Relaxed structures from a DFT study of these cases:
- a 2-atom Ta cluster on TiN(111), with a full layer of NH in the places of the next N
- a single Ta adatom on TiN(111), with a full layer of NH in the places of the next N
- a 3-atom Ta cluster on TiN(111), with a full layer of NH in the places of the next N

They can include metastable forms and reference structures, such as a clean host or a free molecule. Learned potentials proposed many of the starting structures, and made any amorphous part.

A slab (H12N48O12TaTi48), relaxed in r2SCAN+rVV10 with the first 48 atoms held:
121
Lattice="10.3475 0 0 -5.1737 8.9612 0 0 0 28.9" pbc="T T F"
O 1.725 0 2
O 6.898 0 2
O -0.862 1.494 2
O 4.311 1.494 2
O 1.725 2.987 2
O 6.898 2.987 2
O -0.862 4.481 2
O 4.311 4.481 2
O -3.449 5.974 2
O 1.725 5.974 2
O -0.862 7.468 2
O 4.311 7.468 2
Ti 3.449 0 2.95
Ti 8.623 0 2.95
Ti 0.862 1.494 2.95
Ti 6.036 1.494 2.95
Ti -1.725 2.987 2.95
Ti 3.449 2.987 2.95
Ti 0.862 4.481 2.95
Ti 6.036 4.481 2.95
Ti -1.725 5.974 2.95
Ti 3.449 5.974 2.95
Ti -4.312 7.468 2.95
Ti 0.862 7.468 2.95
N 0 0 4.17
N 5.174 0 4.17
N 2.587 1.494 4.17
N 7.761 1.494 4.17
N 0 2.987 4.17
N 5.174 2.987 4.17
N -2.587 4.481 4.17
N 2.587 4.481 4.17
N 0 5.974 4.17
N 5.174 5.974 4.17
N -2.587 7.468 4.17
N 2.587 7.468 4.17
Ti 1.725 0 5.389
Ti 6.898 0 5.389
Ti -0.862 1.494 5.389
Ti 4.311 1.494 5.389
Ti 1.725 2.987 5.389
Ti 6.898 2.987 5.389
Ti -0.862 4.481 5.389
Ti 4.311 4.481 5.389
Ti -3.449 5.974 5.389
Ti 1.725 5.974 5.389
Ti -0.862 7.468 5.389
Ti 4.311 7.468 5.389
N 3.452 0.001 6.604
N 8.624 0 6.608
N 0.861 1.497 6.604
N 6.044 1.492 6.611
N -1.726 2.992 6.614
N 3.449 2.987 6.607
N 0.857 4.487 6.611
N 6.036 4.477 6.607
N -1.725 5.975 6.608
N 3.446 5.972 6.607
N 0.868 7.469 6.614
N 6.034 7.465 6.602
Ti 0.003 0.007 7.814
Ti 5.163 0.004 7.828
Ti 2.586 1.493 7.811
Ti 7.773 1.49 7.842
Ti 0.009 2.98 7.828
Ti 5.177 2.979 7.828
Ti -2.59 4.49 7.84
Ti 2.578 4.479 7.828
Ti -0.01 5.983 7.842
Ti 5.172 5.972 7.825
Ti -2.582 7.474 7.813
Ti 2.596 7.47 7.84
N 1.732 0.013 9.023
N 4.316 1.487 9.042
N 1.716 2.988 9.042
N 4.302 4.464 9.05
N -3.441 5.966 9.036
N 4.3 7.471 9.036
N 6.913 0.001 9.059
N -0.865 1.5 9.05
N 6.9 2.987 9.058
N -0.869 4.494 9.059
N 1.724 5.976 9.058
N -0.855 7.469 9.05
Ti 0.833 1.53 10.23
Ti 3.443 2.976 10.248
Ti 6.006 7.416 10.159
Ti -1.679 8.953 10.23
Ti 8.691 0.002 10.328
Ti 6.064 1.492 10.298
Ti -1.727 3.018 10.294
Ti 0.847 4.505 10.298
Ti 6.023 4.47 10.292
Ti -1.757 6.034 10.327
Ti 3.446 5.958 10.292
Ti 0.89 7.481 10.295
N 5.159 2.973 11.35
N 2.582 4.461 11.35
N 5.161 5.953 11.331
N 5.187 0.006 11.351
N 7.773 1.501 11.355
N -0.002 3.001 11.351
N 7.748 4.491 11.358
N 0 5.988 11.355
N -2.634 7.493 11.439
N 2.603 7.462 11.358
N -5.128 8.933 11.439
N 2.544 1.42 11.464
H 2.865 1.976 12.259
H 5.227 6.066 12.339
H 5.13 0.011 12.365
H 7.817 1.482 12.369
H 0.03 2.954 12.365
H 5.17 3.004 12.364
H -2.617 4.547 12.372
H 2.603 4.486 12.364
H -0.039 6.018 12.369
H 2.66 7.475 12.372
Ta -3.561 8.767 12.529
H 2.223 0.862 13.915
H -4.119 7.802 13.971

A slab (H12N48O12TaTi48), relaxed in RPBE with the first 48 atoms held:
121
Lattice="10.3475 0 0 -5.1737 8.9612 0 0 0 28.9" pbc="T T F"
O 1.725 0 2
O 6.898 0 2
O -0.862 1.494 2
O 4.311 1.494 2
O 1.725 2.987 2
O 6.898 2.987 2
O -0.862 4.481 2
O 4.311 4.481 2
O -3.449 5.974 2
O 1.725 5.974 2
O -0.862 7.468 2
O 4.311 7.468 2
Ti 3.449 0 2.95
Ti 8.623 0 2.95
Ti 0.862 1.494 2.95
Ti 6.036 1.494 2.95
Ti -1.725 2.987 2.95
Ti 3.449 2.987 2.95
Ti 0.862 4.481 2.95
Ti 6.036 4.481 2.95
Ti -1.725 5.974 2.95
Ti 3.449 5.974 2.95
Ti -4.312 7.468 2.95
Ti 0.862 7.468 2.95
N 0 0 4.17
N 5.174 0 4.17
N 2.587 1.494 4.17
N 7.761 1.494 4.17
N 0 2.987 4.17
N 5.174 2.987 4.17
N -2.587 4.481 4.17
N 2.587 4.481 4.17
N 0 5.974 4.17
N 5.174 5.974 4.17
N -2.587 7.468 4.17
N 2.587 7.468 4.17
Ti 1.725 0 5.389
Ti 6.898 0 5.389
Ti -0.862 1.494 5.389
Ti 4.311 1.494 5.389
Ti 1.725 2.987 5.389
Ti 6.898 2.987 5.389
Ti -0.862 4.481 5.389
Ti 4.311 4.481 5.389
Ti -3.449 5.974 5.389
Ti 1.725 5.974 5.389
Ti -0.862 7.468 5.389
Ti 4.311 7.468 5.389
N 3.453 0.001 6.637
N 8.625 0 6.641
N 0.861 1.497 6.637
N 6.044 1.492 6.644
N -1.726 2.992 6.646
N 3.449 2.987 6.64
N 0.857 4.487 6.644
N 6.035 4.476 6.639
N -1.726 5.976 6.641
N 3.446 5.971 6.639
N 0.868 7.469 6.646
N 6.034 7.465 6.635
Ti 0.005 0.006 7.871
Ti 5.164 0.005 7.884
Ti 2.586 1.492 7.869
Ti 7.774 1.49 7.898
Ti 0.009 2.981 7.884
Ti 5.177 2.977 7.884
Ti -2.592 4.49 7.895
Ti 2.576 4.478 7.884
Ti -0.009 5.984 7.898
Ti 5.172 5.971 7.88
Ti -2.584 7.475 7.871
Ti 2.597 7.468 7.895
N 1.732 0.013 9.1
N 6.915 0 9.132
N -0.862 1.5 9.125
N 4.315 1.485 9.118
N 1.716 2.986 9.118
N 6.9 2.987 9.13
N -0.87 4.495 9.132
N 4.301 4.463 9.122
N -3.442 5.968 9.11
N 1.723 5.976 9.13
N -0.857 7.471 9.125
N 4.303 7.471 9.11
Ti 0.835 1.526 10.33
Ti 3.444 2.978 10.341
Ti 6.008 7.42 10.257
Ti -1.683 8.954 10.33
Ti 8.687 0.002 10.42
Ti 6.063 1.492 10.39
Ti -1.728 3.017 10.386
Ti 0.848 4.504 10.39
Ti 6.024 4.471 10.383
Ti -1.756 6.031 10.419
Ti 3.447 5.959 10.383
Ti 0.889 7.48 10.386
N 5.159 5.949 11.45
N 5.189 0.005 11.47
N 7.771 1.501 11.476
N -0.003 3.003 11.47
N 5.16 2.974 11.469
N 2.583 4.462 11.469
N 7.748 4.489 11.478
N 0.001 5.987 11.476
N 2.601 7.461 11.478
N 2.545 1.421 11.595
N -2.631 7.484 11.569
N -5.138 8.931 11.569
H 2.868 1.98 12.393
H 5.141 0.008 12.49
H 7.814 1.483 12.495
H 0.023 2.963 12.49
H 5.172 3.004 12.489
H -2.615 4.541 12.497
H 2.603 4.487 12.489
H -0.037 6.015 12.495
H 5.218 6.05 12.465
H 2.653 7.474 12.497
Ta -3.566 8.759 12.676
H 2.231 0.877 14.065
H -4.119 7.801 14.147

A slab (H12N48O12TaTi48), relaxed in PBEsol with the first 48 atoms held:
121
Lattice="10.3475 0 0 -5.1737 8.9612 0 0 0 28.9" pbc="T T F"
O 1.725 0 2
O 6.898 0 2
O -0.862 1.494 2
O 4.311 1.494 2
O 1.725 2.987 2
O 6.898 2.987 2
O -0.862 4.481 2
O 4.311 4.481 2
O -3.449 5.974 2
O 1.725 5.974 2
O -0.862 7.468 2
O 4.311 7.468 2
Ti 3.449 0 2.95
Ti 8.623 0 2.95
Ti 0.862 1.494 2.95
Ti 6.036 1.494 2.95
Ti -1.725 2.987 2.95
Ti 3.449 2.987 2.95
Ti 0.862 4.481 2.95
Ti 6.036 4.481 2.95
Ti -1.725 5.974 2.95
Ti 3.449 5.974 2.95
Ti -4.312 7.468 2.95
Ti 0.862 7.468 2.95
N 0 0 4.17
N 5.174 0 4.17
N 2.587 1.494 4.17
N 7.761 1.494 4.17
N 0 2.987 4.17
N 5.174 2.987 4.17
N -2.587 4.481 4.17
N 2.587 4.481 4.17
N 0 5.974 4.17
N 5.174 5.974 4.17
N -2.587 7.468 4.17
N 2.587 7.468 4.17
Ti 1.725 0 5.389
Ti 6.898 0 5.389
Ti -0.862 1.494 5.389
Ti 4.311 1.494 5.389
Ti 1.725 2.987 5.389
Ti 6.898 2.987 5.389
Ti -0.862 4.481 5.389
Ti 4.311 4.481 5.389
Ti -3.449 5.974 5.389
Ti 1.725 5.974 5.389
Ti -0.862 7.468 5.389
Ti 4.311 7.468 5.389
N 3.452 0.001 6.59
N 8.624 0 6.595
N 0.862 1.497 6.59
N 6.044 1.492 6.598
N -1.726 2.992 6.599
N 3.449 2.987 6.593
N 0.857 4.487 6.598
N 6.036 4.476 6.593
N -1.725 5.975 6.595
N 3.445 5.972 6.593
N 0.868 7.469 6.599
N 6.034 7.465 6.588
Ti 0.003 0.007 7.792
Ti 5.165 0.004 7.806
Ti 2.586 1.493 7.79
Ti 7.773 1.49 7.82
Ti 0.008 2.981 7.806
Ti 5.176 2.978 7.807
Ti -2.59 4.49 7.817
Ti 2.578 4.478 7.807
Ti -0.009 5.983 7.82
Ti 5.171 5.97 7.802
Ti -2.582 7.474 7.792
Ti 2.596 7.47 7.817
N 1.732 0.013 8.992
N 6.914 0.001 9.026
N -0.864 1.5 9.017
N 4.315 1.487 9.011
N 1.717 2.987 9.011
N 6.9 2.987 9.025
N -0.869 4.494 9.026
N 4.301 4.463 9.018
N -3.442 5.967 9.002
N 1.724 5.976 9.025
N -0.856 7.47 9.017
N 4.301 7.471 9.002
Ti 6.005 7.414 10.114
Ti 0.832 1.529 10.186
Ti -1.727 3.017 10.248
Ti 3.445 2.98 10.206
Ti 6.024 4.472 10.245
Ti 3.448 5.959 10.245
Ti 0.889 7.48 10.248
Ti -1.679 8.953 10.186
Ti 8.685 0.002 10.277
Ti 6.063 1.493 10.25
Ti 0.848 4.503 10.251
Ti -1.754 6.029 10.277
N 5.188 0.006 11.307
N 7.771 1.501 11.311
N -0.002 3.002 11.307
N 5.161 2.975 11.307
N 2.583 4.463 11.307
N 7.749 4.49 11.314
N 0.001 5.987 11.311
N 5.161 5.952 11.29
N 2.601 7.462 11.314
N 2.547 1.424 11.415
N -2.632 7.483 11.393
N -5.138 8.929 11.393
H 2.868 1.981 12.226
H 5.123 0.01 12.329
H 7.818 1.48 12.333
H 0.033 2.949 12.329
H 5.174 3.007 12.33
H 2.604 4.491 12.33
H -2.616 4.551 12.336
H -0.042 6.018 12.333
H 5.237 6.084 12.306
H 2.662 7.478 12.336
Ta -3.557 8.774 12.464
H 2.234 0.88 13.847
H -4.102 7.832 13.932

A slab (H12N48O12Ta2Ti48, net moment 0.6 μB), relaxed in r2SCAN+rVV10 with the first 48 atoms held:
122
Lattice="10.3475 0 0 -5.1737 8.9612 0 0 0 28.9" pbc="T T F"
O 1.725 0 2
O 6.898 0 2
O -0.862 1.494 2
O 4.311 1.494 2
O 1.725 2.987 2
O 6.898 2.987 2
O -0.862 4.481 2
O 4.311 4.481 2
O -3.449 5.974 2
O 1.725 5.974 2
O -0.862 7.468 2
O 4.311 7.468 2
Ti 3.449 0 2.95
Ti 8.623 0 2.95
Ti 0.862 1.494 2.95
Ti 6.036 1.494 2.95
Ti -1.725 2.987 2.95
Ti 3.449 2.987 2.95
Ti 0.862 4.481 2.95
Ti 6.036 4.481 2.95
Ti -1.725 5.974 2.95
Ti 3.449 5.974 2.95
Ti -4.312 7.468 2.95
Ti 0.862 7.468 2.95
N 0 0 4.17
N 5.174 0 4.17
N 2.587 1.494 4.17
N 7.761 1.494 4.17
N 0 2.987 4.17
N 5.174 2.987 4.17
N -2.587 4.481 4.17
N 2.587 4.481 4.17
N 0 5.974 4.17
N 5.174 5.974 4.17
N -2.587 7.468 4.17
N 2.587 7.468 4.17
Ti 1.725 0 5.389
Ti 6.898 0 5.389
Ti -0.862 1.494 5.389
Ti 4.311 1.494 5.389
Ti 1.725 2.987 5.389
Ti 6.898 2.987 5.389
Ti -0.862 4.481 5.389
Ti 4.311 4.481 5.389
Ti -3.449 5.974 5.389
Ti 1.725 5.974 5.389
Ti -0.862 7.468 5.389
Ti 4.311 7.468 5.389
N 8.623 0.007 6.616
N 0.863 1.488 6.611
N 6.04 1.496 6.613
N -1.724 2.995 6.614
N 3.453 2.985 6.609
N 0.865 4.481 6.607
N 6.04 4.489 6.611
N -1.722 5.975 6.613
N 3.451 5.973 6.613
N 0.862 7.47 6.615
N 6.034 7.468 6.619
N -1.725 8.959 6.611
Ti -0.001 0.006 7.844
Ti 5.169 0.012 7.816
Ti 2.596 1.494 7.814
Ti 0.009 2.983 7.828
Ti 5.186 2.999 7.826
Ti -2.589 4.493 7.846
Ti 2.586 4.468 7.842
Ti 0.016 5.968 7.83
Ti 5.176 5.975 7.85
Ti -2.578 7.47 7.824
Ti 2.583 7.477 7.827
Ti 7.759 1.504 7.856
N 9.475 1.51 9.048
N 1.719 2.987 9.035
N 6.894 2.986 9.048
N 4.306 4.46 9.044
N 1.74 5.982 9.05
N 6.896 5.973 9.033
N -0.856 7.476 9.048
N 4.302 7.472 9.04
N -3.449 8.958 9.043
N 6.916 0 9.057
N 4.311 1.471 9.053
N -0.868 4.512 9.055
Ti 0.828 1.562 10.212
Ti -1.702 2.994 10.241
Ti 3.453 2.987 10.234
Ti 6.008 4.41 10.231
Ti 3.421 5.97 10.239
Ti 6.022 7.439 10.233
Ti 8.686 0.004 10.323
Ti 6.053 1.489 10.29
Ti 0.853 4.501 10.278
Ti -1.719 6.037 10.301
Ti 0.892 7.487 10.282
Ti -1.739 8.909 10.327
N 5.2 0.009 11.356
N 7.769 1.52 11.355
N -0.007 3.018 11.355
N 5.157 2.964 11.362
N 2.584 4.463 11.358
N 0.019 5.988 11.354
N 2.593 7.465 11.358
N 0.011 0.023 11.47
N 2.538 1.463 11.512
N -2.608 4.518 11.542
N -2.489 7.521 11.54
N 5.112 5.901 11.566
H 2.801 2.136 12.238
H 4.345 5.626 12.203
H 8.041 3.864 12.278
H 7.814 1.444 12.367
H 0.043 2.948 12.368
H 5.152 2.941 12.377
H 2.47 4.473 12.369
H 0.036 6.01 12.369
H 2.624 7.48 12.372
H 0.019 8.947 12.371
Ta -3.516 6.09 12.476
Ta -3.625 8.934 12.548
H -3.812 7.423 13.847
H 1.5 1.018 14.061

A slab (H12N48O12Ta2Ti48, net moment 0.6 μB), relaxed in r2SCAN+rVV10 with the first 48 atoms held:
122
Lattice="10.3475 0 0 -5.1737 8.9612 0 0 0 28.9" pbc="T T F"
O 1.725 0 2
O 6.898 0 2
O -0.862 1.494 2
O 4.311 1.494 2
O 1.725 2.987 2
O 6.898 2.987 2
O -0.862 4.481 2
O 4.311 4.481 2
O -3.449 5.974 2
O 1.725 5.974 2
O -0.862 7.468 2
O 4.311 7.468 2
Ti 3.449 0 2.95
Ti 8.623 0 2.95
Ti 0.862 1.494 2.95
Ti 6.036 1.494 2.95
Ti -1.725 2.987 2.95
Ti 3.449 2.987 2.95
Ti 0.862 4.481 2.95
Ti 6.036 4.481 2.95
Ti -1.725 5.974 2.95
Ti 3.449 5.974 2.95
Ti -4.312 7.468 2.95
Ti 0.862 7.468 2.95
N 0 0 4.17
N 5.174 0 4.17
N 2.587 1.494 4.17
N 7.761 1.494 4.17
N 0 2.987 4.17
N 5.174 2.987 4.17
N -2.587 4.481 4.17
N 2.587 4.481 4.17
N 0 5.974 4.17
N 5.174 5.974 4.17
N -2.587 7.468 4.17
N 2.587 7.468 4.17
Ti 1.725 0 5.389
Ti 6.898 0 5.389
Ti -0.862 1.494 5.389
Ti 4.311 1.494 5.389
Ti 1.725 2.987 5.389
Ti 6.898 2.987 5.389
Ti -0.862 4.481 5.389
Ti 4.311 4.481 5.389
Ti -3.449 5.974 5.389
Ti 1.725 5.974 5.389
Ti -0.862 7.468 5.389
Ti 4.311 7.468 5.389
N 3.452 0.008 6.609
N 8.626 0 6.614
N 0.864 1.489 6.614
N 6.034 1.498 6.612
N -1.724 2.986 6.616
N 3.448 2.99 6.618
N 0.864 4.484 6.615
N 6.039 4.482 6.612
N -1.722 5.976 6.607
N 3.452 5.972 6.613
N -4.309 7.465 6.613
N 0.864 7.475 6.613
Ti 5.176 0.012 7.831
Ti 2.588 1.497 7.845
Ti 7.756 1.486 7.817
Ti -0.004 2.979 7.83
Ti 5.184 2.994 7.828
Ti -2.573 4.49 7.828
Ti 2.59 4.489 7.845
Ti -0.005 5.988 7.843
Ti 5.175 5.974 7.832
Ti -2.572 7.478 7.822
Ti 2.594 7.464 7.839
Ti 5.171 8.957 7.851
N 4.314 1.491 9.033
N 1.713 2.986 9.032
N 6.903 2.985 9.048
N 4.305 4.489 9.038
N 1.718 5.999 9.045
N -0.865 7.467 9.039
N 4.303 7.471 9.046
N -3.46 8.945 9.046
N 6.898 0.027 9.059
N -0.847 1.497 9.058
N -0.843 4.478 9.052
N 6.894 5.947 9.051
Ti 3.434 2.97 10.206
Ti 0.846 4.495 10.24
Ti 3.428 6.036 10.247
Ti -4.299 7.461 10.235
Ti 0.871 7.469 10.244
Ti -1.761 8.889 10.219
Ti 8.639 0.016 10.294
Ti 0.926 1.494 10.327
Ti 6.043 1.542 10.302
Ti -1.698 2.985 10.282
Ti 6.018 4.427 10.314
Ti -1.73 5.96 10.279
N 7.782 1.498 11.363
N 0.011 2.998 11.359
N -2.566 4.479 11.352
N 0.006 5.986 11.359
N -2.597 7.441 11.359
N 2.576 7.493 11.363
N 5.178 8.939 11.355
N 5.128 0.026 11.545
N 2.571 1.469 11.467
N 5.255 2.989 11.538
N 5.16 5.951 11.519
N 2.59 4.514 11.56
H 1.787 4.545 12.208
H 5.464 6.624 12.23
H 0.253 8.333 12.281
H 0.06 0.047 12.366
H 7.783 1.524 12.378
H -0.001 2.962 12.374
H -2.575 4.467 12.367
H -0.088 5.967 12.371
H -2.591 7.463 12.375
H 2.604 7.495 12.379
Ta 4.152 1.566 12.475
Ta 4.284 4.413 12.568
H 3.94 2.924 13.846
H 4.644 5.307 14.123

A slab (H12N48O12Ta2Ti48), relaxed in RPBE with the first 48 atoms held:
122
Lattice="10.3475 0 0 -5.1737 8.9612 0 0 0 28.9" pbc="T T F"
O 1.725 0 2
O 6.898 0 2
O -0.862 1.494 2
O 4.311 1.494 2
O 1.725 2.987 2
O 6.898 2.987 2
O -0.862 4.481 2
O 4.311 4.481 2
O -3.449 5.974 2
O 1.725 5.974 2
O -0.862 7.468 2
O 4.311 7.468 2
Ti 3.449 0 2.95
Ti 8.623 0 2.95
Ti 0.862 1.494 2.95
Ti 6.036 1.494 2.95
Ti -1.725 2.987 2.95
Ti 3.449 2.987 2.95
Ti 0.862 4.481 2.95
Ti 6.036 4.481 2.95
Ti -1.725 5.974 2.95
Ti 3.449 5.974 2.95
Ti -4.312 7.468 2.95
Ti 0.862 7.468 2.95
N 0 0 4.17
N 5.174 0 4.17
N 2.587 1.494 4.17
N 7.761 1.494 4.17
N 0 2.987 4.17
N 5.174 2.987 4.17
N -2.587 4.481 4.17
N 2.587 4.481 4.17
N 0 5.974 4.17
N 5.174 5.974 4.17
N -2.587 7.468 4.17
N 2.587 7.468 4.17
Ti 1.725 0 5.389
Ti 6.898 0 5.389
Ti -0.862 1.494 5.389
Ti 4.311 1.494 5.389
Ti 1.725 2.987 5.389
Ti 6.898 2.987 5.389
Ti -0.862 4.481 5.389
Ti 4.311 4.481 5.389
Ti -3.449 5.974 5.389
Ti 1.725 5.974 5.389
Ti -0.862 7.468 5.389
Ti 4.311 7.468 5.389
N 8.623 0.007 6.648
N 0.863 1.491 6.644
N 6.04 1.497 6.645
N -1.724 2.995 6.646
N 3.453 2.985 6.641
N 0.865 4.482 6.64
N 6.04 4.488 6.642
N -1.722 5.975 6.646
N 3.45 5.973 6.645
N 0.861 7.47 6.646
N -1.725 8.96 6.644
N 6.033 7.468 6.651
Ti -0.005 0.012 7.895
Ti 5.171 0.014 7.874
Ti 2.596 1.497 7.871
Ti 7.757 1.506 7.91
Ti 0.007 2.988 7.885
Ti 5.185 2.998 7.88
Ti -2.59 4.495 7.903
Ti 2.586 4.468 7.896
Ti 0.017 5.97 7.886
Ti 5.175 5.974 7.902
Ti -2.581 7.471 7.88
Ti 2.582 7.477 7.88
N 6.916 0 9.131
N -0.869 1.506 9.121
N 4.308 1.47 9.129
N 1.719 2.985 9.11
N 6.893 2.989 9.123
N -0.871 4.513 9.13
N 4.309 4.463 9.119
N 1.74 5.983 9.123
N 6.895 5.976 9.108
N -0.864 7.475 9.126
N 4.307 7.472 9.113
N -3.452 8.954 9.119
Ti 0.832 1.557 10.309
Ti -1.696 2.982 10.328
Ti 3.457 2.994 10.322
Ti 6.011 4.414 10.331
Ti 3.416 5.972 10.329
Ti 6.027 7.432 10.331
Ti 8.678 0.002 10.411
Ti 6.05 1.49 10.38
Ti 0.853 4.497 10.366
Ti -1.719 6.026 10.395
Ti 0.889 7.487 10.373
Ti -1.746 8.909 10.429
N 5.199 0.01 11.477
N 7.768 1.516 11.475
N -0.008 3.015 11.473
N 5.156 2.965 11.481
N 2.583 4.467 11.478
N 0.017 5.986 11.474
N 2.588 7.464 11.478
N 0.003 0.018 11.609
N 2.535 1.466 11.656
N 7.744 4.505 11.697
N 5.112 5.905 11.712
N -2.499 7.522 11.669
H 4.322 5.636 12.328
H 2.819 2.16 12.361
H 8.054 3.828 12.415
H 7.809 1.442 12.493
H 5.149 2.937 12.502
H 0.039 2.958 12.492
H 2.47 4.484 12.494
H 0.047 6.008 12.494
H 2.621 7.483 12.498
H 0.031 8.951 12.497
Ta -3.507 6.077 12.618
Ta -3.63 8.945 12.7
H -3.737 7.395 14.028
H 1.465 0.987 14.261

A slab (H12N48O12Ta2Ti48), relaxed in PBEsol with the first 48 atoms held:
122
Lattice="10.3475 0 0 -5.1737 8.9612 0 0 0 28.9" pbc="T T F"
O 1.725 0 2
O 6.898 0 2
O -0.862 1.494 2
O 4.311 1.494 2
O 1.725 2.987 2
O 6.898 2.987 2
O -0.862 4.481 2
O 4.311 4.481 2
O -3.449 5.974 2
O 1.725 5.974 2
O -0.862 7.468 2
O 4.311 7.468 2
Ti 3.449 0 2.95
Ti 8.623 0 2.95
Ti 0.862 1.494 2.95
Ti 6.036 1.494 2.95
Ti -1.725 2.987 2.95
Ti 3.449 2.987 2.95
Ti 0.862 4.481 2.95
Ti 6.036 4.481 2.95
Ti -1.725 5.974 2.95
Ti 3.449 5.974 2.95
Ti -4.312 7.468 2.95
Ti 0.862 7.468 2.95
N 0 0 4.17
N 5.174 0 4.17
N 2.587 1.494 4.17
N 7.761 1.494 4.17
N 0 2.987 4.17
N 5.174 2.987 4.17
N -2.587 4.481 4.17
N 2.587 4.481 4.17
N 0 5.974 4.17
N 5.174 5.974 4.17
N -2.587 7.468 4.17
N 2.587 7.468 4.17
Ti 1.725 0 5.389
Ti 6.898 0 5.389
Ti -0.862 1.494 5.389
Ti 4.311 1.494 5.389
Ti 1.725 2.987 5.389
Ti 6.898 2.987 5.389
Ti -0.862 4.481 5.389
Ti 4.311 4.481 5.389
Ti -3.449 5.974 5.389
Ti 1.725 5.974 5.389
Ti -0.862 7.468 5.389
Ti 4.311 7.468 5.389
N 3.449 -0.001 6.6
N 8.623 0.007 6.603
N 0.863 1.491 6.598
N 6.04 1.496 6.6
N -1.724 2.994 6.601
N 3.453 2.986 6.596
N 0.865 4.481 6.595
N 6.039 4.487 6.597
N -1.721 5.974 6.6
N 3.449 5.973 6.6
N 0.861 7.47 6.6
N 6.033 7.468 6.605
Ti -0.003 0.01 7.817
Ti 5.173 0.011 7.798
Ti 2.595 1.496 7.795
Ti 7.759 1.504 7.834
Ti 0.005 2.99 7.812
Ti 5.184 2.995 7.806
Ti -2.589 4.494 7.825
Ti 2.586 4.469 7.821
Ti 0.018 5.971 7.809
Ti 5.174 5.973 7.825
Ti -2.58 7.471 7.801
Ti 2.584 7.478 7.807
N 6.916 0.002 9.026
N -0.871 1.508 9.014
N 4.309 1.472 9.023
N 1.72 2.986 9.005
N 6.896 2.986 9.016
N -0.868 4.512 9.025
N 4.306 4.461 9.012
N 1.739 5.982 9.018
N 6.896 5.974 8.997
N -0.858 7.476 9.015
N 4.304 7.472 9.007
N -3.451 8.957 9.009
Ti 6.052 1.49 10.244
Ti 0.828 1.558 10.169
Ti -1.698 2.985 10.197
Ti 3.455 2.991 10.195
Ti 6.009 4.412 10.186
Ti 0.854 4.497 10.232
Ti -1.708 6.028 10.247
Ti 3.417 5.972 10.197
Ti 6.021 7.431 10.186
Ti 0.89 7.487 10.237
Ti 8.676 0.005 10.271
Ti -1.737 8.914 10.278
N 5.198 0.01 11.315
N 7.769 1.52 11.318
N -0.007 3.014 11.315
N 5.159 2.971 11.321
N 2.588 4.467 11.326
N 0.016 5.987 11.314
N 2.59 7.465 11.316
N 0.009 0.016 11.425
N 2.535 1.466 11.468
N 7.738 4.515 11.503
N 5.115 5.911 11.51
N -2.5 7.518 11.474
H 4.316 5.613 12.12
H 2.799 2.16 12.191
H 8.048 3.831 12.225
H 7.818 1.432 12.338
H 0.05 2.929 12.336
H 5.159 2.944 12.345
H 2.454 4.483 12.342
H 0.034 6.012 12.337
H 2.633 7.487 12.339
H 0.015 8.946 12.338
Ta -3.511 6.085 12.406
Ta -3.615 8.934 12.487
H -3.748 7.409 13.795
H 1.503 0.993 14.024
